Relaxed structures: Pnnm Ti2Se(010) on I41md NbP(101)

1 cell of Ti2Se(010) on 2 of NbP(101), with [001] along [010]; the film is strained by +1.5% and −2.8% in the plane and +0.9% along its normal. The learned potential PET-MAD placed the film on the substrate, for up to three pairs of terminations. DFT then relaxed up to 6 Å on each side of the interface, with the rest of the substrate held and the rest of the film rigid, and the same atoms of each slab alone.

The interface (16 Nb, 16 P, 12 Se and 24 Ti atoms), relaxed in r2SCAN+rVV10:
68
Lattice="3.3343 0 0 0 11.8763 0 0 0 40.32" pbc="T T F"
P 1.655 1.768 6.719
P 3.323 7.706 6.719
Nb 0.003 5.631 7.924
Nb 1.67 11.57 7.924
Nb 0 2.3 8.568
Nb 1.667 8.238 8.568
P 1.669 4.17 9.072
P 0.002 10.108 9.072
P 1.666 0.981 9.956
P 3.333 6.919 9.956
Nb 0.001 4.6 10.986
Nb 1.668 10.538 10.986
Nb 0.002 1.411 11.798
Nb 1.669 7.349 11.798
P 1.667 3.233 12.322
P 0 9.171 12.322
P 1.667 0.03 13.122
P 0 5.968 13.122
Nb 0 3.636 14.175
Nb 1.668 9.634 14.208
Nb 1.667 6.423 14.95
Nb 0 0.479 15.014
P 0 8.248 15.528
P 1.667 2.296 15.612
P 0 5.005 16.222
P 1.667 10.998 16.407
Nb 1.667 8.667 17.372
Nb 0 2.806 17.502
Nb 1.667 5.47 17.979
Nb 0 11.501 18.224
P 0 7.223 18.622
P 1.667 1.423 18.898
Ti 0 5.098 20.098
Se 3.334 9.744 20.055
Ti 1.667 7.776 20.438
Ti 0 1.863 20.733
Ti 1.667 11.444 20.978
Se 1.667 3.717 21.346
Se 0 6.677 22.108
Ti 3.334 9.304 22.651
Se 3.334 0.095 22.904
Ti 1.667 1.959 23.181
Ti 0 4.328 23.244
Ti 1.667 7.274 23.972
Ti 1.667 10.697 24.481
Ti 3.333 1.669 25.342
Ti 1.668 4.051 25.382
Se 0.001 5.951 25.504
Ti 3.333 8.612 25.871
Se 3.334 11.188 26.44
Se 1.668 2.232 27.27
Ti 1.668 6.686 27.28
Ti 0 4.123 27.753
Ti 1.667 10.064 28.079
Ti 0.001 0.752 28.532
Se 3.333 8.164 28.553
Se 1.667 5.256 29.343
Ti 1.665 2.683 29.942
Se 1.668 11.854 30.264
Ti 1.667 7.58 30.484
Ti 0.001 9.95 30.475
Ti 3.332 4.747 31.221
Ti 0.002 1.292 31.78
Ti 3.329 8.009 32.634
Ti 1.664 10.386 32.598
Ti 1.664 3.26 32.808
Se 1.664 5.966 32.834
Se 1.668 0.874 33.704

The strained slab of Pnnm Ti2Se(010) alone (12 Se and 24 Ti atoms), relaxed in r2SCAN+rVV10:
36
Lattice="3.3343 0 0 0 11.8763 0 0 0 26.88" pbc="T T F"
Se 3.333 9.678 6.545
Ti 3.333 5.472 6.699
Ti 1.666 7.814 7.196
Ti 3.333 1.655 7.564
Se 1.666 3.713 7.673
Ti 1.666 11.186 7.848
Se 3.333 6.699 8.788
Ti 3.333 9.282 9.273
Se 3.333 0.055 9.655
Ti 1.665 1.983 9.72
Ti 3.333 4.329 9.768
Ti 1.666 7.244 10.635
Ti 1.665 10.637 11.175
Ti 3.332 1.636 11.959
Ti 1.667 4.017 12
Se 0 5.918 12.121
Ti 3.332 8.579 12.488
Se 3.333 11.154 13.057
Se 1.667 2.198 13.888
Ti 1.667 6.652 13.898
Ti 3.333 4.09 14.371
Ti 1.666 10.031 14.696
Ti 0 0.719 15.149
Se 3.332 8.13 15.17
Se 1.666 5.223 15.96
Ti 1.664 2.649 16.559
Se 1.667 11.82 16.882
Ti 1.666 7.546 17.102
Ti 0 9.916 17.093
Ti 3.331 4.713 17.839
Ti 0.001 1.259 18.397
Ti 1.663 10.353 19.215
Ti 3.329 7.975 19.251
Ti 1.663 3.227 19.425
Se 1.663 5.933 19.452
Se 1.667 0.841 20.322

The interface (16 Nb, 16 P, 12 Se and 24 Ti atoms), relaxed in r2SCAN+rVV10:
68
Lattice="3.3343 0 0 0 11.8763 0 0 0 40.32" pbc="T T F"
Nb 3.334 5.784 6.956
Nb 1.667 11.722 6.956
Nb 0.003 2.273 7.645
Nb 1.67 8.211 7.645
P 1.668 4.182 7.911
P 0.001 10.12 7.911
P 1.668 1.038 9.003
P 0.001 6.976 9.003
Nb 0.001 4.625 9.905
Nb 1.668 10.563 9.905
Nb 0.002 1.448 10.803
Nb 1.669 7.386 10.803
P 1.667 3.295 11.28
P 3.334 9.233 11.28
P 1.667 0.03 12.09
P 0 5.968 12.09
Nb 0 3.67 13.155
Nb 1.667 9.608 13.155
Nb 1.667 6.423 13.942
Nb 0 0.457 13.989
P 1.667 2.285 14.497
P 0 8.252 14.489
P 0 5.007 15.221
P 1.667 10.999 15.361
Nb 0 2.731 16.359
Nb 1.667 8.696 16.402
Nb 1.667 5.465 17.023
Nb 0 11.391 17.31
P 0 7.25 17.409
P 1.667 1.39 17.77
P 0 4.174 18.445
P 1.667 9.957 18.721
Ti 0 2.036 19.524
Se 0 6.907 19.925
Ti 1.667 4.932 20.164
Ti 0 10.768 20.452
Ti 1.667 8.463 20.929
Se 1.667 0.8 21.01
Se 0 3.712 21.762
Ti 0 6.33 22.513
Se 0 9.037 22.763
Ti 0 1.401 22.933
Ti 1.667 10.93 22.901
Ti 1.668 4.28 23.674
Ti 1.667 7.728 24.301
Ti 1.668 1.092 25.128
Ti 3.333 10.586 25.087
Se 0.001 2.992 25.249
Ti 3.333 5.653 25.616
Se 0 8.229 26.185
Ti 1.668 3.727 27.026
Se 1.668 11.149 27.016
Ti 0 1.164 27.499
Ti 1.667 7.105 27.824
Se 3.334 5.205 28.298
Ti 0.002 9.67 28.277
Se 1.668 2.297 29.088
Ti 1.665 11.6 29.687
Se 1.669 8.894 30.01
Ti 1.667 4.62 30.23
Ti 0.001 6.99 30.221
Ti 3.333 1.788 30.967
Ti 0.002 10.21 31.525
Ti 1.665 7.428 32.343
Ti 3.33 5.05 32.379
Ti 1.665 0.301 32.553
Se 1.665 3.007 32.58
Se 1.668 9.791 33.45

The interface (16 Nb, 16 P, 12 Se and 24 Ti atoms), relaxed in r2SCAN+rVV10:
68
Lattice="3.3343 0 0 0 11.8763 0 0 0 40.32" pbc="T T F"
P 1.655 1.768 6.794
P 3.323 7.706 6.794
Nb 0.003 5.631 7.999
Nb 1.67 11.57 7.999
Nb 0 2.3 8.643
Nb 1.667 8.238 8.643
P 1.669 4.17 9.147
P 0.002 10.108 9.147
P 1.666 0.981 10.031
P 3.333 6.919 10.031
Nb 0.001 4.6 11.061
Nb 1.668 10.538 11.061
Nb 0.002 1.411 11.873
Nb 1.669 7.349 11.873
P 1.667 3.233 12.397
P 0 9.171 12.397
P 1.667 0.03 13.197
P 0 5.968 13.197
Nb 1.668 9.603 14.233
Nb 0.001 3.682 14.293
Nb 0.001 0.467 15.055
Nb 1.668 6.378 15.074
P 0.001 8.203 15.52
P 1.668 2.296 15.606
P 1.668 10.95 16.375
P 0.001 5.05 16.509
Nb 1.668 8.652 17.337
Nb 0.001 2.697 17.451
Nb 0.001 11.254 18.19
Nb 1.668 5.589 18.354
P 1.668 1.211 18.705
P 0.001 7.575 18.819
Se 0.001 3.973 19.828
Ti 1.668 8.719 20.409
Ti 0.001 1.516 20.507
Se 0.002 10.789 20.809
Ti 0.002 6.322 20.968
Ti 1.669 3.713 21.823
Ti 1.669 0.178 22.41
Ti 0.002 9.161 22.998
Ti 1.669 6.832 23.078
Se 0.002 4.952 23.326
Ti 0.002 2.236 23.643
Se 0.002 11.498 24.21
Ti 1.669 4.129 25.04
Se 1.669 8.626 24.968
Ti 0.003 6.717 25.488
Ti 1.67 0.776 25.815
Se 0.002 2.668 26.295
Ti 0 10.09 26.282
Se 1.669 5.592 27.127
Ti 1.67 8.166 27.692
Se 1.668 10.823 28.063
Ti 0.001 0.847 28.183
Ti 1.67 3.233 28.224
Ti 0.002 6.127 28.999
Ti 0.001 9.476 29.532
Ti 1.667 0.522 30.43
Ti 0.003 2.875 30.426
Se 1.672 4.804 30.498
Ti 1.67 7.45 30.902
Se 1.67 10.019 31.371
Ti 0.004 5.569 32.282
Se 3.333 1.163 32.527
Ti 1.667 3.19 32.556
Ti 0.002 8.831 32.886
Ti 1.663 11.217 33.448
Se 1.669 7.003 33.628

The strained slab of Pnnm Ti2Se(010) alone (12 Se and 24 Ti atoms), relaxed in r2SCAN+rVV10:
36
Lattice="3.3343 0 0 0 11.8763 0 0 0 26.88" pbc="T T F"
Se 0.007 4.035 6.531
Ti 0.007 1.642 7.385
Se 0.007 10.822 7.351
Ti 0.007 6.391 7.65
Ti 1.674 8.767 7.577
Ti 1.674 3.599 8.456
Ti 1.674 0.127 9.007
Ti 0.007 9.166 9.74
Ti 1.674 6.789 9.775
Se 0.007 4.891 9.992
Ti 0.007 2.185 10.321
Se 0.007 11.487 10.882
Ti 1.674 4.096 11.736
Se 1.674 8.582 11.693
Ti 0.007 6.681 12.184
Ti 1.675 0.741 12.511
Se 0.007 2.632 12.991
Ti 0.005 10.054 12.978
Se 1.674 5.556 13.823
Ti 1.675 8.13 14.389
Se 1.672 10.788 14.759
Ti 0.006 0.812 14.879
Ti 1.675 3.198 14.92
Ti 0.007 6.091 15.695
Ti 0.006 9.44 16.228
Ti 1.671 0.486 17.126
Ti 0.008 2.84 17.122
Se 1.677 4.768 17.194
Ti 1.675 7.415 17.598
Se 1.674 9.983 18.067
Ti 0.009 5.534 18.978
Se 0.004 1.127 19.223
Ti 1.672 3.155 19.253
Ti 0.006 8.795 19.582
Ti 1.668 11.181 20.144
Se 1.674 6.967 20.324
